Relaxed structures: Pm-3m Sr3SnO(110) on Fm-3m TiN(100)

3 cells of Sr3SnO(110) on 12 of TiN(100), with [1-11] along [010]; the film is strained by +1.0% and −4.8% in the plane and +1.0% along its normal. The learned potential PET-MAD placed the film on the substrate, for up to three pairs of terminations. DFT then relaxed up to 6 Å on each side of the interface, with the rest of the substrate held and the rest of the film rigid, and the same atoms of each slab alone.

The interface (72 N, 12 O, 12 Sn, 36 Sr and 72 Ti atoms), relaxed in r2SCAN+rVV10:
204
Lattice="-5.9858 5.9858 0 -8.9787 -8.9787 0 0 0 40.32" pbc="T T F"
N -8.977 -5.986 6.66
N -11.97 -2.993 6.66
N -8.977 -2.993 6.66
N -5.984 -2.993 6.66
N -11.97 0 6.66
N -8.977 0 6.66
N -5.984 0 6.66
N -2.992 0 6.66
N -8.977 2.992 6.66
N -5.984 2.992 6.66
N -2.991 2.993 6.66
N -5.984 5.985 6.66
Ti -10.475 -4.492 6.843
Ti -7.482 -4.492 6.843
Ti -13.468 -1.499 6.843
Ti -10.475 -1.499 6.843
Ti -7.482 -1.499 6.843
Ti -4.489 -1.499 6.843
Ti -10.475 1.494 6.843
Ti -7.482 1.494 6.843
Ti -4.489 1.494 6.843
Ti -1.496 1.494 6.843
Ti -7.482 4.487 6.843
Ti -4.489 4.487 6.843
Ti -8.981 -5.988 8.844
Ti -5.988 -5.988 8.844
N -10.475 -4.491 8.824
N -7.482 -4.491 8.824
Ti -11.974 -2.995 8.844
Ti -8.981 -2.995 8.844
Ti -5.988 -2.995 8.844
Ti -2.995 -2.995 8.844
N -13.468 -1.498 8.824
N -10.475 -1.498 8.824
N -7.482 -1.498 8.824
N -4.49 -1.498 8.824
Ti -8.981 -0.002 8.844
Ti -5.988 -0.002 8.844
Ti -2.995 -0.002 8.844
Ti -0.002 -0.002 8.844
N -10.475 1.495 8.824
N -7.482 1.495 8.824
N -4.49 1.495 8.824
N -1.497 1.495 8.824
Ti -5.988 2.991 8.844
Ti -2.995 2.991 8.844
N -7.483 4.488 8.824
N -4.49 4.488 8.824
Ti -7.485 -7.482 10.924
Ti -10.478 -4.49 10.924
Ti -7.485 -4.49 10.924
Ti -4.492 -4.49 10.924
Ti -10.478 -1.497 10.924
Ti -7.485 -1.497 10.924
Ti -4.492 -1.497 10.924
Ti -1.499 -1.497 10.924
Ti -7.485 1.496 10.924
Ti -4.492 1.496 10.924
Ti -1.499 1.496 10.924
Ti -4.492 4.489 10.924
N -8.979 -5.987 10.953
N -5.986 -5.987 10.953
N -11.972 -2.994 10.953
N -8.979 -2.994 10.953
N -5.986 -2.994 10.953
N -2.993 -2.994 10.953
N -8.979 -0.001 10.953
N -5.986 -0.001 10.953
N -2.993 -0.001 10.953
N 0 -0.001 10.953
N -5.986 2.992 10.953
N -2.993 2.992 10.953
N -7.484 -7.482 13.026
N -10.479 -4.486 13.022
N -7.483 -4.488 13.019
N -4.489 -4.489 13.033
N -10.479 -1.496 13.03
N -7.48 -1.496 13.028
N -4.487 -1.497 13.031
N -1.497 -1.497 13.03
N -7.482 1.496 13.021
N -4.49 1.497 13.033
N -1.5 1.496 13.028
N -4.491 4.49 13.028
Ti -8.986 -5.986 13.067
Ti -5.988 -5.984 13.083
Ti -11.972 -2.993 13.078
Ti -8.977 -2.987 13.078
Ti -5.982 -2.991 13.082
Ti -8.982 -0.002 13.075
Ti -5.985 -0.001 13.076
Ti -2.992 0.001 13.08
Ti -0.001 0 13.077
Ti -8.977 2.993 13.085
Ti -5.986 2.995 13.08
Ti -2.999 2.99 13.086
N -8.981 -5.975 15.115
Ti -10.496 -4.477 15.121
Ti -7.464 -4.479 15.12
Ti -13.464 -1.497 15.137
Ti -10.488 -1.484 15.147
Ti -7.473 -1.511 15.129
Ti -4.48 -1.508 15.146
Ti -1.507 -1.496 15.133
N -8.97 -0.005 15.148
Ti -7.482 1.509 15.126
Ti -1.513 1.508 15.146
Ti -4.476 4.476 15.138
N -5.989 -5.984 15.177
N -11.977 -2.985 15.189
N -8.982 -2.987 15.174
N -5.979 -2.993 15.197
N -5.981 -0.004 15.162
N -2.992 0.001 15.197
N -0.002 0.001 15.168
Ti -10.478 1.492 15.161
Ti -4.483 1.503 15.164
N -8.979 2.989 15.193
N -5.986 2.998 15.171
N -2.994 2.995 15.197
Ti -8.99 -5.932 17.042
Ti -8.929 -0.016 17.093
Ti -5.998 -0.024 17.123
Ti -6.015 3.017 17.148
Ti -5.977 5.964 17.136
Ti -11.956 -5.951 17.224
Ti -6.047 -5.983 17.176
Ti -11.971 -2.995 17.165
Ti -8.982 -2.997 17.159
Ti -5.983 -3.008 17.193
Ti -2.977 -0.009 17.169
Ti -8.956 2.991 17.202
N -13.473 -4.479 17.31
N -10.467 -4.473 17.303
N -7.504 -4.489 17.264
N -4.484 -1.496 17.34
N -1.493 -1.486 17.343
N -7.472 1.482 17.279
N -10.443 -7.461 17.362
N -7.515 -7.468 17.383
N -10.477 -1.479 17.381
N -7.471 -1.5 17.389
N -10.462 1.473 17.37
N -4.5 1.496 17.367
Sr -9.045 -6.817 19.854
Sr -10.061 0.43 19.887
Sr -4.92 1.347 19.945
Sr -7.154 -1.534 20.798
Sr -2.148 -0.662 20.932
Sr -12.07 -2.506 21.001
O -14.65 -2.69 21.306
O -9.651 -1.647 21.296
O -4.652 -0.679 21.323
Sn -6.74 -4.933 21.407
Sn -11.663 -5.905 21.471
Sn -7.688 2.044 21.454
Sr -9.402 -3.601 22.93
Sr -4.488 -2.62 22.919
Sr -5.429 4.369 22.935
Sr -8.887 -7.188 23.236
Sr -9.814 -0.194 23.234
Sr -4.877 0.781 23.256
Sr -11.652 -5.771 24.929
Sr -6.659 -4.795 24.927
Sr -7.667 2.226 24.924
O -9.147 -5.302 24.967
Sn -12.116 -2.335 24.965
Sn -7.132 -1.349 24.997
Sn -2.144 -0.34 24.994
O -10.153 1.68 24.968
O -5.16 2.682 24.974
Sr -8.896 -7.038 26.774
Sr -9.395 -3.546 26.774
Sr -4.406 -2.549 26.774
Sr -9.893 -0.055 26.774
Sr -4.905 0.943 26.774
Sr -5.404 4.435 26.774
Sn -11.619 -5.833 28.594
Sn -6.631 -4.836 28.594
O -14.642 -2.807 28.599
Sr -12.156 -2.269 28.592
O -9.654 -1.809 28.599
Sr -7.168 -1.272 28.592
O -4.666 -0.811 28.599
Sr -2.18 -0.274 28.592
Sn -7.629 2.148 28.594
Sr -9.376 -3.685 30.278
Sr -4.388 -2.688 30.278
Sr -5.386 4.296 30.278
Sr -8.912 -7.137 30.63
Sr -9.91 -0.153 30.63
Sr -4.921 0.845 30.63
Sn -12.172 -2.424 32.146
Sn -7.184 -1.427 32.146
Sn -2.196 -0.429 32.146
O -9.165 -5.089 32.295
O -4.176 -4.091 32.295
O -5.174 2.892 32.295
Sr -11.611 -5.963 32.428
Sr -6.623 -4.966 32.428
Sr -7.621 2.018 32.428
Sr -9.495 -3.132 33.715
Sr -4.507 -2.134 33.715
Sr -5.505 4.849 33.715

The strained slab of Pm-3m Sr3SnO(110) alone (12 O, 12 Sn and 36 Sr atoms), relaxed in r2SCAN+rVV10:
60
Lattice="-5.9858 5.9858 0 -8.9787 -8.9787 0 0 0 28" pbc="T T F"
Sr -8.968 -6.609 7.065
Sr -9.965 0.374 7.065
Sr -4.977 1.376 7.065
Sr -12.085 -2.45 8.395
Sr -7.094 -1.453 8.389
Sr -2.111 -0.455 8.393
O -8.634 -8.546 8.507
O -9.63 -1.563 8.506
O -4.644 -0.564 8.505
Sn -11.652 -5.899 8.66
Sn -6.664 -4.902 8.659
Sn -7.663 2.083 8.659
Sr -9.382 -3.603 10.177
Sr -4.396 -2.606 10.18
Sr -5.393 4.378 10.178
Sr -8.849 -7.145 10.491
Sr -9.843 -0.161 10.49
Sr -4.859 0.836 10.491
Sr -11.622 -5.752 12.179
O -9.122 -5.267 12.184
Sr -6.634 -4.756 12.179
Sn -12.094 -2.327 12.17
Sn -7.105 -1.33 12.171
Sn -2.118 -0.332 12.17
O -10.12 1.716 12.184
Sr -7.631 2.229 12.18
O -5.132 2.714 12.184
Sr -8.866 -7.012 14.002
Sr -9.365 -3.521 14.002
Sr -4.377 -2.523 14.002
Sr -9.864 -0.029 14.002
Sr -4.876 0.969 14.002
Sr -5.375 4.46 14.002
Sn -11.59 -5.808 15.822
Sn -6.602 -4.81 15.822
O -14.613 -2.781 15.827
Sr -12.127 -2.244 15.82
O -9.625 -1.783 15.827
Sr -7.139 -1.246 15.82
O -4.636 -0.786 15.827
Sr -2.15 -0.248 15.82
Sn -7.599 2.173 15.822
Sr -9.347 -3.66 17.506
Sr -4.359 -2.662 17.506
Sr -5.357 4.321 17.506
Sr -8.883 -7.111 17.858
Sr -9.88 -0.127 17.858
Sr -4.892 0.87 17.858
Sn -12.143 -2.399 19.374
Sn -7.155 -1.401 19.374
Sn -2.167 -0.403 19.374
O -9.135 -5.063 19.523
O -4.147 -4.066 19.523
O -5.145 2.918 19.523
Sr -11.582 -5.938 19.656
Sr -6.594 -4.94 19.656
Sr -7.591 2.043 19.656
Sr -9.466 -3.106 20.943
Sr -4.478 -2.108 20.943
Sr -5.475 4.875 20.943
